Relaxed crystal structures

LaCuOTe (P4/nmm), relaxed in PBE:
{"group": "P4/nmm", "origin": 2, "cell": {"a": 4.19, "c": 9.428}, "sites": [["La", "2c", 0.25, 0.25, 0.1259], ["Cu", "2b", 0.75, 0.25, 0.5], ["O", "2a", 0.75, 0.25, 0], ["Te", "2c", 0.25, 0.25, 0.6748]]}

RbCuO (R-3c), relaxed in PBE:
{"group": "R-3c", "cell": {"a": 14.489, "c": 6.987}, "sites": [["Rb", "18e", 0.8344, 0, 0.25], ["Cu", "18e", 0.6108, 0, 0.25], ["O", "18e", 0.2196, 0, 0.25]]}

RbCuO (Cmcm), relaxed in PBE:
{"group": "Cmcm", "cell": {"a": 5.626, "b": 10.438, "c": 5.052}, "sites": [["Rb", "4c", 0, 0.694, 0.25], ["Cu", "4a", 0, 0, 0], ["O", "4c", 0, 0.1278, 0.25]]}
